Relaxed structures from a DFT study of Co on W's site in free-standing monolayer 2H-WS2

They can include metastable forms and reference structures, such as a clean host or a free molecule. Learned potentials proposed many of the starting structures, and made any amorphous part.

A slab (CoS72W35, charge +1), relaxed in HSE06:
108
Lattice="18.9535 0 0 -9.4768 16.4142 0 0 0 19" pbc="T T F"
S 3.203 1.849 7.764
S 6.351 1.834 7.811
S 9.501 1.829 7.844
S 0.027 1.867 7.76
S -1.584 4.566 7.823
S 1.597 4.6 7.788
S 4.764 4.583 7.811
S 7.92 4.572 7.836
S -3.166 7.289 7.84
S -0.001 7.306 7.82
S 3.17 7.312 7.825
S 6.335 7.313 7.844
S -4.748 10.027 7.841
S -1.582 10.029 7.831
S 1.581 10.036 7.84
S -6.314 12.759 7.823
S -3.15 12.76 7.821
S 0.005 12.765 7.84
S -7.846 15.504 7.76
S -4.695 15.498 7.788
S -1.559 15.504 7.825
S 15.818 1.737 7.928
S 12.659 1.815 7.879
S 14.22 4.53 7.862
S 11.071 4.559 7.857
S 9.484 7.308 7.857
S 12.633 7.293 7.853
S 4.741 10.04 7.861
S 11.033 10.049 7.862
S 7.902 10.055 7.879
S 3.161 12.768 7.876
S 6.311 12.787 7.937
S 9.414 12.83 7.928
S 1.589 15.5 7.861
S 4.753 15.486 7.937
S 7.989 15.555 8.14
Co 0.323 0.187 9.137
W 3.188 0.01 9.314
W 1.603 2.756 9.313
W 6.33 0.008 9.369
W 9.475 0.003 9.402
W 4.757 2.746 9.354
W 7.91 2.743 9.389
W 11.067 2.736 9.419
W 14.236 2.721 9.445
W -1.539 2.751 9.382
W -3.155 5.462 9.4
W 0.012 5.476 9.368
W 3.172 5.477 9.369
W 6.331 5.479 9.389
W 9.488 5.477 9.409
W 12.647 5.47 9.416
W -4.739 8.207 9.403
W -1.58 8.205 9.389
W 1.58 8.204 9.387
W 4.74 8.204 9.402
W 7.903 8.215 9.419
W 11.06 8.217 9.416
W -3.161 10.943 9.389
W -0.007 10.938 9.396
W 3.146 10.933 9.419
W 6.306 10.927 9.446
W -6.324 10.95 9.4
W 9.475 10.968 9.445
W -7.863 13.706 9.382
W -4.728 13.687 9.369
W -1.582 13.68 9.387
W 1.565 13.672 9.419
W 3.14 16.411 9.446
W 4.703 13.658 9.482
W 7.821 13.672 9.582
W 6.274 16.351 9.581
S 0.022 1.722 10.791
S -7.975 15.572 10.79
S 3.162 1.825 10.885
S 6.317 1.83 10.93
S 1.591 4.543 10.914
S -1.547 4.564 10.94
S 4.743 4.555 10.93
S 0.003 7.287 10.941
S 3.155 7.281 10.946
S -6.298 12.792 10.94
S -3.164 12.773 10.941
S -4.747 15.52 10.914
S -1.593 15.506 10.946
S 9.471 1.828 10.963
S 12.634 1.831 10.996
S 15.844 1.832 11.017
S 7.901 4.561 10.955
S 11.062 4.565 10.973
S 14.231 4.564 10.979
S -3.151 7.293 10.955
S 6.319 7.288 10.963
S 9.484 7.297 10.973
S 12.643 7.299 10.971
S -4.736 10.038 10.955
S -1.587 10.026 10.951
S 1.56 10.013 10.96
S 4.715 10.001 10.982
S 7.903 10.025 10.996
S 11.068 10.042 10.98
S 3.105 12.735 11.002
S -0.025 12.759 10.96
S 9.509 12.805 11.017
S 1.542 15.496 10.982
S 6.236 12.689 11.058
S 4.631 15.47 11.058
S 7.652 15.36 11.24

A slab (CoS72W35, charge +1, net moment 2 μB), relaxed in HSE06:
108
Lattice="18.9535 0 0 -9.4768 16.4142 0 0 0 19" pbc="T T F"
S 3.178 1.825 7.942
S 6.33 1.829 7.941
S 9.479 1.829 7.94
S 12.631 1.828 7.94
S 15.796 1.817 7.947
S -1.575 4.557 7.936
S 1.579 4.56 7.933
S 4.746 4.567 7.94
S 7.902 4.567 7.941
S 11.056 4.566 7.941
S 14.212 4.559 7.941
S -3.16 7.29 7.942
S -0.001 7.29 7.942
S 3.16 7.292 7.94
S 6.322 7.302 7.94
S 9.478 7.305 7.942
S 12.633 7.301 7.941
S -4.736 10.029 7.943
S -1.58 10.025 7.94
S 1.575 10.024 7.94
S 4.733 10.025 7.941
S 7.901 10.044 7.942
S 11.052 10.045 7.942
S -6.295 12.763 7.939
S -3.149 12.762 7.941
S -0.004 12.761 7.94
S 3.14 12.757 7.938
S 6.282 12.753 7.937
S -4.71 15.497 7.935
S -1.573 15.502 7.94
S 1.568 15.501 7.94
S 4.699 15.49 7.934
S 0.004 1.736 8.022
S 9.478 12.815 7.959
S -7.885 15.517 7.976
S 7.854 15.493 7.977
W 3.21 0.007 9.5
W 6.332 0.002 9.501
W 9.475 0.004 9.5
W 12.618 0.003 9.5
Co 18.73 0.016 9.504
W 4.752 2.743 9.5
W 7.904 2.743 9.5
W 11.056 2.741 9.5
W 14.212 2.735 9.5
W -1.575 2.751 9.501
W 1.613 2.753 9.5
W 0 5.464 9.5
W 3.161 5.47 9.5
W 6.324 5.479 9.5
W 9.479 5.48 9.5
W 12.635 5.477 9.5
W 15.794 5.464 9.5
W -1.58 8.202 9.5
W 1.58 8.201 9.5
W 4.738 8.204 9.5
W 7.899 8.219 9.5
W 11.057 8.218 9.5
W 14.214 8.205 9.5
W -6.316 10.944 9.501
W -3.155 10.939 9.501
W -0.003 10.937 9.5
W 3.151 10.936 9.5
W 6.312 10.939 9.501
W 9.476 10.967 9.501
W -7.842 13.701 9.501
W -4.723 13.676 9.501
W -1.576 13.678 9.501
W 1.57 13.675 9.5
W 4.711 13.669 9.501
W 7.834 13.678 9.502
W 6.263 16.391 9.502
S 0.004 1.739 10.982
S 9.479 12.815 11.044
S -7.89 15.52 11.02
S 7.85 15.492 11.03
S 3.178 1.826 11.058
S 6.33 1.829 11.06
S 9.479 1.829 11.06
S 12.63 1.828 11.06
S 15.796 1.818 11.055
S -1.575 4.559 11.064
S 1.579 4.561 11.067
S 4.746 4.568 11.059
S 7.902 4.568 11.059
S 11.056 4.566 11.059
S 14.212 4.56 11.059
S -3.16 7.29 11.058
S 0 7.29 11.058
S 3.16 7.292 11.059
S 6.322 7.302 11.059
S 9.478 7.305 11.058
S 12.633 7.3 11.06
S -4.736 10.028 11.059
S -1.579 10.024 11.06
S 1.575 10.023 11.059
S 4.732 10.025 11.059
S 7.901 10.044 11.06
S 11.052 10.045 11.059
S -6.295 12.763 11.063
S -3.149 12.761 11.061
S -0.003 12.761 11.06
S 3.14 12.757 11.062
S 6.281 12.753 11.066
S -4.711 15.498 11.066
S -1.573 15.502 11.061
S 1.568 15.501 11.061
S 4.698 15.49 11.067

A slab (CoS72W35, net moment 3 μB), relaxed in HSE06:
108
Lattice="18.9535 0 0 -9.4768 16.4142 0 0 0 19" pbc="T T F"
S 3.164 1.827 7.945
S 6.326 1.827 7.942
S 9.482 1.826 7.942
S 12.643 1.823 7.942
S -1.576 4.582 7.94
S 1.588 4.583 7.939
S 4.746 4.564 7.942
S 7.904 4.562 7.942
S 11.062 4.559 7.943
S 14.221 4.551 7.942
S -3.16 7.298 7.942
S 0 7.305 7.939
S 3.161 7.3 7.94
S 6.323 7.297 7.942
S 9.48 7.297 7.942
S 12.637 7.294 7.942
S -4.737 10.029 7.941
S -1.582 10.031 7.94
S 1.573 10.028 7.94
S 4.729 10.021 7.94
S 7.9 10.034 7.942
S 11.053 10.037 7.942
S 6.282 12.738 7.939
S -6.302 12.76 7.941
S -3.153 12.763 7.94
S -0.006 12.763 7.94
S 3.138 12.754 7.937
S -4.717 15.499 7.939
S -1.576 15.501 7.94
S 1.567 15.498 7.94
S 4.694 15.482 7.938
S 7.815 15.455 7.941
S 0.011 1.85 7.963
S 15.828 1.803 7.959
S 9.475 12.796 7.955
S -7.879 15.506 7.966
W 3.191 0 9.5
W 6.33 0.001 9.5
W 9.474 0 9.5
W 4.747 2.74 9.5
W 7.904 2.738 9.501
W 11.063 2.734 9.5
W 14.228 2.726 9.5
W -1.539 2.77 9.5
W 1.601 2.768 9.5
W -3.16 5.475 9.5
W 0.003 5.488 9.5
W 3.166 5.483 9.5
W 6.324 5.474 9.5
W 9.482 5.473 9.5
W 12.642 5.469 9.5
W -4.739 8.207 9.5
W -1.58 8.211 9.5
W 1.579 8.209 9.5
W 4.738 8.204 9.5
W 7.9 8.21 9.5
W 11.058 8.21 9.5
W -6.316 10.94 9.5
W -3.157 10.942 9.5
W -0.005 10.941 9.5
W 3.149 10.935 9.5
W 6.307 10.926 9.5
W 9.476 10.954 9.5
W -7.86 13.693 9.5
W -4.726 13.674 9.5
W -1.579 13.677 9.5
W 1.568 13.673 9.5
W 4.708 13.66 9.5
W 7.84 13.664 9.5
W 3.141 16.411 9.5
W 6.279 16.358 9.5
Co 9.384 16.37 9.5
S 0.011 1.85 11.037
S 15.828 1.803 11.041
S 9.475 12.796 11.045
S -7.879 15.506 11.034
S 3.164 1.827 11.055
S 6.326 1.826 11.059
S 9.482 1.826 11.059
S 12.643 1.823 11.058
S -1.576 4.582 11.06
S 1.588 4.583 11.061
S 4.746 4.564 11.059
S 7.904 4.562 11.059
S 11.062 4.559 11.058
S 14.221 4.551 11.058
S -3.16 7.298 11.058
S 0 7.305 11.061
S 3.161 7.3 11.061
S 6.322 7.297 11.059
S 9.48 7.297 11.058
S 12.637 7.294 11.058
S -4.737 10.029 11.058
S -1.582 10.031 11.06
S 1.573 10.028 11.06
S 4.729 10.021 11.06
S 7.9 10.034 11.058
S 11.053 10.037 11.058
S 6.282 12.738 11.061
S -6.302 12.76 11.059
S -3.153 12.763 11.061
S -0.006 12.763 11.06
S 3.138 12.754 11.063
S -4.717 15.498 11.061
S -1.576 15.501 11.061
S 1.567 15.498 11.06
S 4.695 15.482 11.062
S 7.815 15.455 11.059

A slab (CoS72W35, net moment 1 μB), relaxed in HSE06:
108
Lattice="18.9535 0 0 -9.4768 16.4142 0 0 0 19" pbc="T T F"
S 3.191 1.842 7.799
S 6.344 1.828 7.843
S 0.03 1.951 7.757
S -1.584 4.592 7.849
S 1.603 4.636 7.808
S 4.763 4.582 7.839
S -0.001 7.327 7.847
S -7.903 15.513 7.821
S -4.72 15.497 7.825
S 15.836 1.735 7.948
S 9.502 1.823 7.874
S 12.668 1.809 7.905
S 14.228 4.527 7.89
S 7.92 4.564 7.866
S 11.075 4.55 7.885
S -3.166 7.299 7.87
S 3.172 7.325 7.853
S 6.333 7.307 7.873
S 9.486 7.295 7.886
S 12.638 7.286 7.883
S -4.749 10.03 7.872
S -1.585 10.04 7.864
S 1.581 10.047 7.87
S 4.741 10.042 7.888
S 7.896 10.035 7.906
S 11.042 10.031 7.893
S -6.328 12.759 7.854
S -3.161 12.766 7.858
S 0.002 12.771 7.872
S 3.165 12.77 7.904
S 9.42 12.776 7.941
S -1.569 15.504 7.86
S 1.592 15.498 7.891
S 6.32 12.778 7.958
S 4.769 15.484 7.962
S 8.028 15.551 8.173
Co 0.318 0.314 9.181
W 1.601 2.801 9.335
W 3.163 0.001 9.351
W 6.315 0.004 9.402
W 9.475 0 9.432
W 4.751 2.747 9.382
W 7.909 2.736 9.419
W 11.073 2.729 9.446
W -1.528 2.771 9.399
W -3.153 5.473 9.428
W 0.015 5.5 9.394
W 3.176 5.493 9.396
W 6.33 5.473 9.417
W 9.49 5.467 9.437
W 12.652 5.461 9.444
W -4.738 8.208 9.434
W -1.58 8.216 9.42
W 1.58 8.217 9.416
W 4.741 8.208 9.431
W 7.904 8.201 9.448
W 11.064 8.201 9.445
W -6.321 10.947 9.433
W -3.166 10.947 9.423
W -0.008 10.946 9.427
W 3.149 10.937 9.448
W -4.746 13.689 9.404
W -1.586 13.682 9.42
W 1.568 13.673 9.448
W 11.051 13.656 9.419
W 14.248 2.715 9.467
W 6.305 10.921 9.473
W 9.473 10.935 9.472
W 4.714 13.656 9.506
W 3.151 16.407 9.47
W 7.858 13.634 9.592
W 6.314 16.337 9.595
S 0.041 1.797 10.828
S -8.045 15.582 10.8
S 3.148 1.83 10.908
S 1.595 4.575 10.943
S -4.77 15.521 10.948
S 6.309 1.828 10.958
S 9.475 1.823 10.99
S 12.647 1.824 11.019
S 15.866 1.828 11.028
S -1.545 4.58 10.963
S 4.74 4.555 10.957
S 7.9 4.554 10.982
S 11.067 4.555 11
S 14.239 4.556 11.004
S -3.15 7.299 10.985
S 0.004 7.303 10.971
S 3.157 7.293 10.975
S 6.317 7.282 10.99
S 9.486 7.284 11.002
S 12.648 7.289 10.999
S -4.738 10.038 10.989
S -1.588 10.035 10.982
S 1.562 10.023 10.99
S 4.717 10.004 11.011
S 7.896 10.007 11.024
S 11.073 10.022 11.008
S 3.114 12.741 11.029
S -6.312 12.788 10.98
S -3.174 12.778 10.972
S -0.024 12.765 10.991
S 9.511 12.752 11.05
S -1.599 15.507 10.976
S 1.551 15.497 11.008
S 6.253 12.691 11.082
S 4.658 15.47 11.075
S 7.698 15.361 11.243

A slab (CoS72W35, net moment 3 μB), relaxed in HSE06:
108
Lattice="18.9535 0 0 -9.4768 16.4142 0 0 0 19" pbc="T T F"
S 3.155 1.827 7.948
S 6.321 1.823 7.942
S 9.476 1.824 7.941
S 12.631 1.823 7.941
S 15.798 1.827 7.947
S -1.578 4.569 7.937
S 1.578 4.569 7.938
S 4.74 4.561 7.942
S 7.898 4.56 7.942
S 11.055 4.561 7.942
S 14.213 4.561 7.941
S -3.159 7.296 7.941
S 0 7.298 7.941
S 3.159 7.296 7.941
S 6.319 7.296 7.941
S 9.477 7.297 7.942
S 12.634 7.296 7.941
S -4.736 10.028 7.941
S -1.578 10.029 7.94
S 1.578 10.029 7.94
S 4.736 10.028 7.941
S 7.899 10.034 7.942
S 11.055 10.034 7.942
S -6.299 12.759 7.936
S -3.15 12.76 7.941
S 0 12.763 7.94
S 3.149 12.761 7.94
S 6.299 12.759 7.935
S 9.477 12.783 7.949
S -4.715 15.489 7.93
S -1.574 15.5 7.94
S 1.573 15.5 7.94
S 4.715 15.49 7.929
S 0 1.797 7.981
S -7.904 15.518 8
S 7.905 15.518 8
W 9.477 -0.001 9.5
W 4.742 2.736 9.501
W 7.898 2.736 9.5
W 11.055 2.736 9.499
W 14.211 2.736 9.499
W -1.587 2.758 9.5
W 1.586 2.759 9.501
W -3.159 5.474 9.499
W 0 5.476 9.5
W 3.159 5.475 9.5
W 6.319 5.474 9.5
W 9.477 5.473 9.5
W 12.634 5.473 9.499
W -4.739 8.206 9.5
W -1.58 8.208 9.499
W 1.58 8.208 9.5
W 4.739 8.206 9.5
W 7.897 8.21 9.5
W 11.056 8.21 9.5
W -6.315 10.94 9.5
W -3.155 10.939 9.5
W 0 10.94 9.499
W 3.155 10.939 9.499
W 6.315 10.94 9.5
W 9.477 10.949 9.5
W -7.858 13.668 9.5
W -4.725 13.672 9.5
W -1.575 13.676 9.5
W 1.575 13.676 9.499
W 4.725 13.672 9.499
W 7.859 13.669 9.5
Co 9.479 16.17 9.5
W -6.263 16.41 9.501
W -3.15 16.411 9.5
W 3.15 16.411 9.499
W 6.263 16.411 9.5
S 0 1.798 11.021
S -7.905 15.518 11
S 7.906 15.519 10.999
S 3.155 1.827 11.053
S 6.322 1.823 11.059
S 9.477 1.824 11.058
S 12.631 1.823 11.058
S 15.797 1.827 11.053
S -1.579 4.569 11.062
S 1.578 4.57 11.063
S 4.74 4.561 11.058
S 7.898 4.561 11.058
S 11.055 4.561 11.057
S 14.213 4.561 11.057
S -3.159 7.296 11.058
S 0 7.299 11.058
S 3.159 7.296 11.058
S 6.319 7.296 11.058
S 9.477 7.297 11.057
S 12.635 7.296 11.058
S -4.736 10.027 11.058
S -1.578 10.029 11.059
S 1.578 10.029 11.059
S 4.736 10.028 11.058
S 7.898 10.034 11.058
S 11.055 10.034 11.058
S -6.299 12.759 11.065
S -3.149 12.76 11.059
S 0 12.763 11.059
S 3.149 12.761 11.059
S 6.299 12.76 11.064
S 9.477 12.783 11.051
S -4.714 15.489 11.071
S -1.574 15.5 11.06
S 1.574 15.5 11.059
S 4.714 15.49 11.069

A slab (CoS72W35, net moment 1 μB), relaxed in HSE06:
108
Lattice="18.9535 0 0 -9.4768 16.4142 0 0 0 19" pbc="T T F"
S 6.33 1.829 7.942
S 9.483 1.827 7.942
S 12.642 1.823 7.941
S -1.574 4.577 7.941
S 1.59 4.59 7.933
S 4.749 4.567 7.942
S 7.906 4.564 7.942
S 11.063 4.561 7.942
S 14.222 4.552 7.943
S -3.159 7.297 7.941
S 0 7.303 7.94
S 3.162 7.301 7.94
S 6.324 7.299 7.942
S 9.482 7.3 7.943
S 12.637 7.296 7.942
S -4.737 10.03 7.942
S -1.582 10.03 7.94
S 1.572 10.028 7.939
S 4.728 10.021 7.94
S 7.9 10.036 7.941
S 11.053 10.04 7.943
S 6.276 12.734 7.937
S -6.301 12.763 7.941
S -3.153 12.763 7.941
S -0.007 12.762 7.94
S 3.135 12.753 7.936
S 7.802 15.446 7.932
S -4.708 15.497 7.934
S -1.574 15.502 7.94
S 1.565 15.498 7.94
S 4.69 15.482 7.937
S 0.023 1.842 7.967
S 3.169 1.829 7.951
S 15.827 1.805 7.957
S 9.477 12.802 7.957
S -7.87 15.512 7.965
W 6.333 0.002 9.501
W 9.475 0.001 9.5
W 4.753 2.744 9.501
W 7.907 2.74 9.501
W 11.064 2.736 9.5
W 14.227 2.725 9.499
W -1.543 2.764 9.5
W 1.605 2.787 9.501
W -3.157 5.474 9.5
W 0.006 5.485 9.5
W 3.168 5.484 9.501
W 6.326 5.477 9.501
W 9.484 5.475 9.5
W 12.643 5.471 9.5
W -4.738 8.207 9.5
W -1.58 8.21 9.5
W 1.579 8.209 9.5
W 4.739 8.205 9.5
W 7.902 8.213 9.5
W 11.06 8.213 9.5
W -6.315 10.943 9.5
W -3.157 10.941 9.5
W -0.005 10.94 9.5
W 3.147 10.935 9.5
W 6.305 10.925 9.5
W 9.474 10.957 9.5
W -7.856 13.695 9.5
W -4.725 13.677 9.501
W -1.578 13.678 9.5
W 1.567 13.672 9.5
W 4.704 13.658 9.499
W 7.829 13.668 9.5
Co 9.333 16.332 9.501
W -6.262 16.411 9.501
W 3.138 16.412 9.499
W 6.276 16.358 9.499
S 0.022 1.843 11.035
S 15.827 1.805 11.042
S 9.477 12.802 11.043
S -7.872 15.513 11.035
S 3.168 1.829 11.05
S 6.33 1.829 11.06
S 9.484 1.827 11.059
S 12.643 1.823 11.058
S -1.574 4.577 11.059
S 1.59 4.59 11.068
S 4.748 4.568 11.06
S 7.906 4.564 11.059
S 11.063 4.561 11.058
S 14.222 4.551 11.057
S -3.159 7.297 11.058
S 0 7.303 11.06
S 3.161 7.301 11.061
S 6.324 7.299 11.059
S 9.482 7.3 11.058
S 12.637 7.296 11.058
S -4.737 10.03 11.059
S -1.582 10.03 11.06
S 1.572 10.028 11.06
S 4.728 10.021 11.06
S 7.899 10.037 11.059
S 11.053 10.04 11.057
S 6.276 12.734 11.062
S -6.302 12.763 11.059
S -3.152 12.763 11.06
S -0.006 12.762 11.06
S 3.136 12.753 11.063
S 7.802 15.447 11.067
S -4.708 15.497 11.067
S -1.573 15.502 11.061
S 1.566 15.498 11.06
S 4.69 15.482 11.061

A slab (CoS72W35, charge +2, net moment 1 μB), relaxed in HSE06:
108
Lattice="18.9535 0 0 -9.4768 16.4142 0 0 0 19" pbc="T T F"
S 6.311 1.826 7.94
S 9.477 1.825 7.939
S 12.643 1.826 7.94
S -1.582 4.602 7.934
S 1.582 4.602 7.934
S 4.737 4.556 7.94
S 7.897 4.556 7.941
S 11.057 4.556 7.941
S 14.217 4.556 7.94
S -3.162 7.306 7.94
S 0 7.317 7.938
S 3.163 7.306 7.94
S 6.319 7.29 7.939
S 9.477 7.287 7.94
S 12.635 7.29 7.939
S -4.739 10.028 7.94
S -1.58 10.039 7.939
S 1.58 10.038 7.939
S 4.739 10.028 7.94
S 7.898 10.02 7.939
S 11.056 10.02 7.939
S -6.305 12.752 7.934
S -3.154 12.765 7.939
S 0 12.772 7.94
S 3.155 12.765 7.939
S 6.305 12.752 7.933
S 9.477 12.76 7.943
S -4.729 15.49 7.935
S -1.579 15.506 7.942
S 1.58 15.506 7.941
S 4.729 15.49 7.935
S 3.128 1.816 7.953
S 15.827 1.816 7.953
S 0 1.864 7.968
S -7.928 15.504 7.995
S 7.929 15.504 7.995
W 6.314 0.004 9.5
W 9.477 0.005 9.5
W 12.64 0.005 9.5
W 4.726 2.731 9.5
W 7.895 2.733 9.5
W 11.059 2.733 9.5
W 14.229 2.731 9.5
W -1.559 2.798 9.5
W 1.56 2.798 9.5
W -3.166 5.483 9.5
W 0 5.499 9.5
W 3.166 5.483 9.5
W 6.316 5.468 9.5
W 9.477 5.466 9.5
W 12.638 5.468 9.5
W -1.581 8.219 9.5
W 1.582 8.219 9.5
W 4.744 8.207 9.5
W 7.898 8.199 9.5
W 11.057 8.199 9.5
W 14.21 8.207 9.5
W -3.16 10.944 9.5
W 0 10.949 9.5
W 3.16 10.944 9.5
W 6.32 10.934 9.5
W 9.477 10.933 9.5
W 12.634 10.934 9.5
W -7.872 13.65 9.5
W 7.872 13.649 9.5
W -4.735 13.672 9.5
W -1.579 13.681 9.5
W 1.579 13.681 9.5
W 4.735 13.672 9.5
Co 9.478 16.256 9.5
W -6.299 16.381 9.5
W 6.299 16.381 9.5
S 3.127 1.816 11.048
S 15.827 1.815 11.047
S 0 1.864 11.032
S -7.928 15.503 11.006
S 7.928 15.503 11.005
S 6.311 1.826 11.06
S 9.477 1.825 11.061
S 12.643 1.826 11.06
S -1.582 4.602 11.066
S 1.582 4.602 11.066
S 4.737 4.556 11.061
S 7.897 4.556 11.06
S 11.057 4.556 11.059
S 14.217 4.556 11.06
S -3.163 7.306 11.06
S 0 7.317 11.062
S 3.163 7.306 11.06
S 6.319 7.29 11.061
S 9.477 7.287 11.06
S 12.635 7.29 11.061
S -4.739 10.028 11.06
S -1.58 10.038 11.061
S 1.58 10.039 11.061
S 4.739 10.028 11.06
S 7.898 10.02 11.061
S 11.056 10.02 11.061
S -6.305 12.752 11.067
S -3.154 12.765 11.061
S 0 12.772 11.061
S 3.155 12.765 11.061
S 6.305 12.752 11.066
S 9.477 12.759 11.057
S -4.729 15.489 11.065
S -1.579 15.506 11.059
S 1.58 15.506 11.059
S 4.729 15.489 11.065

A slab (CoS72W35, charge -1, net moment 4 μB), relaxed in r2SCAN+rVV10:
108
Lattice="19.0199 0 0 -9.5099 16.4717 0 0 0 19" pbc="T T F"
S 3.169 1.832 7.941
S 6.342 1.831 7.938
S 9.516 1.828 7.938
S 12.696 1.825 7.939
S -1.579 4.6 7.937
S 1.594 4.609 7.931
S 4.759 4.58 7.937
S 7.93 4.573 7.938
S 11.104 4.57 7.939
S 14.277 4.564 7.939
S -3.17 7.326 7.937
S 0 7.337 7.934
S 3.171 7.331 7.934
S 6.342 7.319 7.938
S 9.514 7.317 7.938
S 12.684 7.316 7.938
S -4.757 10.068 7.937
S -1.589 10.071 7.935
S 1.579 10.069 7.935
S 4.747 10.06 7.935
S 7.923 10.061 7.937
S 11.095 10.064 7.938
S -6.341 12.812 7.937
S -3.172 12.812 7.936
S -0.006 12.812 7.936
S 3.156 12.803 7.935
S 6.315 12.786 7.931
S 9.507 12.811 7.941
S 4.736 15.538 7.938
S -4.757 15.556 7.937
S -1.588 15.557 7.937
S 1.58 15.553 7.937
S 15.892 1.805 7.954
S 0.02 1.873 7.957
S 7.897 15.517 7.956
S -7.943 15.566 7.963
W 3.175 0.004 9.5
W 6.34 -0.001 9.499
Co 18.958 0.035 9.5
W 4.757 2.749 9.499
W 7.93 2.743 9.499
W 11.106 2.739 9.5
W 14.287 2.732 9.501
W -1.539 2.778 9.501
W 1.604 2.791 9.5
W -3.168 5.498 9.5
W 0.006 5.515 9.5
W 3.176 5.508 9.499
W 6.344 5.49 9.499
W 9.516 5.487 9.5
W 12.69 5.484 9.5
W -4.754 8.238 9.5
W -1.585 8.245 9.5
W 1.585 8.244 9.499
W 4.754 8.236 9.499
W 7.927 8.232 9.5
W 11.099 8.232 9.5
W -6.339 10.982 9.499
W -3.172 10.983 9.499
W -0.005 10.984 9.499
W 3.162 10.977 9.5
W 6.327 10.967 9.5
W 9.507 10.977 9.5
W -4.755 13.726 9.499
W -1.588 13.726 9.499
W 1.577 13.721 9.5
W 4.737 13.708 9.5
W 7.894 13.687 9.501
W 11.094 13.72 9.5
W 6.334 16.415 9.501
W -0.002 16.47 9.5
W 3.165 16.466 9.5
S 15.892 1.805 11.047
S 0.021 1.874 11.045
S 7.898 15.517 11.045
S -7.942 15.566 11.037
S 3.169 1.832 11.059
S 6.342 1.831 11.061
S 9.516 1.828 11.062
S 12.695 1.825 11.062
S -1.579 4.601 11.063
S 1.595 4.61 11.069
S 4.759 4.58 11.062
S 7.93 4.573 11.061
S 11.103 4.57 11.061
S 14.277 4.564 11.062
S -3.17 7.327 11.062
S 0 7.337 11.065
S 3.171 7.331 11.064
S 6.342 7.319 11.061
S 9.514 7.317 11.061
S 12.684 7.316 11.062
S -4.757 10.068 11.062
S -1.589 10.071 11.063
S 1.579 10.069 11.064
S 4.747 10.059 11.065
S 7.923 10.06 11.062
S 11.095 10.063 11.061
S -6.341 12.812 11.062
S -3.172 12.812 11.063
S -0.007 12.811 11.064
S 3.155 12.802 11.066
S 6.315 12.785 11.069
S 9.508 12.811 11.059
S 4.736 15.538 11.064
S -4.757 15.556 11.062
S -1.588 15.557 11.062
S 1.579 15.553 11.063

A slab (CoS72W35, charge -1, net moment 4 μB), relaxed in r2SCAN+rVV10:
108
Lattice="19.0199 0 0 -9.5099 16.4717 0 0 0 19" pbc="T T F"
S 3.185 1.838 7.937
S 6.348 1.831 7.938
S 9.514 1.829 7.938
S 12.682 1.827 7.938
S 15.858 1.818 7.944
S -1.576 4.58 7.929
S 1.586 4.586 7.928
S 4.76 4.582 7.939
S 7.929 4.578 7.938
S 11.099 4.576 7.939
S 14.27 4.573 7.939
S -3.169 7.32 7.938
S 0 7.324 7.938
S 3.169 7.322 7.937
S 6.342 7.324 7.938
S 9.513 7.324 7.939
S 12.682 7.322 7.938
S -4.755 10.067 7.938
S -1.586 10.065 7.936
S 1.58 10.064 7.936
S 4.748 10.062 7.937
S 7.923 10.069 7.938
S 11.096 10.071 7.939
S -6.33 12.815 7.928
S -3.167 12.809 7.938
S -0.004 12.808 7.936
S 3.158 12.804 7.936
S 6.319 12.801 7.931
S 9.503 12.823 7.943
S 4.736 15.543 7.931
S -4.746 15.552 7.928
S -1.584 15.555 7.937
S 1.579 15.552 7.936
S 0.013 1.782 8.003
S -7.958 15.587 7.997
S 7.92 15.554 7.974
W 3.214 0.012 9.501
Co 0.139 0.079 9.5
W 7.931 2.746 9.5
W 11.098 2.744 9.5
W 14.269 2.74 9.5
W -1.596 2.77 9.502
W 1.618 2.776 9.499
W 4.765 2.751 9.5
W -3.162 5.49 9.5
W 0.003 5.494 9.5
W 3.169 5.495 9.5
W 6.344 5.495 9.5
W 9.514 5.493 9.5
W 12.685 5.491 9.5
W -4.753 8.236 9.5
W -1.586 8.237 9.5
W 1.584 8.237 9.5
W 4.753 8.236 9.5
W 7.926 8.239 9.5
W 11.098 8.239 9.5
W -6.336 10.988 9.5
W -3.169 10.979 9.5
W -0.003 10.979 9.5
W 3.162 10.976 9.5
W 6.329 10.977 9.5
W 9.508 10.986 9.5
W -7.909 13.704 9.499
W -4.75 13.727 9.5
W -1.584 13.725 9.5
W 1.577 13.722 9.5
W 4.74 13.717 9.5
W 7.895 13.704 9.5
W -3.166 16.468 9.5
W -0.001 16.469 9.5
W 3.162 16.463 9.5
W 6.305 16.456 9.5
S 0.01 1.785 11.002
S -7.96 15.591 10.997
S 7.92 15.553 11.026
S 3.184 1.838 11.063
S 6.348 1.831 11.061
S 9.514 1.829 11.062
S 12.682 1.827 11.061
S 15.857 1.818 11.057
S -1.576 4.581 11.072
S 1.586 4.584 11.072
S 4.76 4.582 11.062
S 7.93 4.577 11.062
S 11.099 4.576 11.061
S 14.27 4.573 11.061
S -3.169 7.32 11.062
S 0 7.324 11.062
S 3.169 7.322 11.063
S 6.342 7.324 11.062
S 9.513 7.324 11.061
S 12.682 7.322 11.062
S -4.755 10.067 11.062
S -1.587 10.065 11.064
S 1.58 10.064 11.064
S 4.748 10.063 11.063
S 7.923 10.069 11.061
S 11.096 10.071 11.061
S -6.331 12.816 11.071
S -3.167 12.809 11.062
S -0.004 12.808 11.064
S 3.158 12.804 11.064
S 6.319 12.801 11.069
S 9.504 12.823 11.056
S 4.736 15.543 11.069
S -4.745 15.552 11.072
S -1.584 15.555 11.063
S 1.579 15.552 11.063
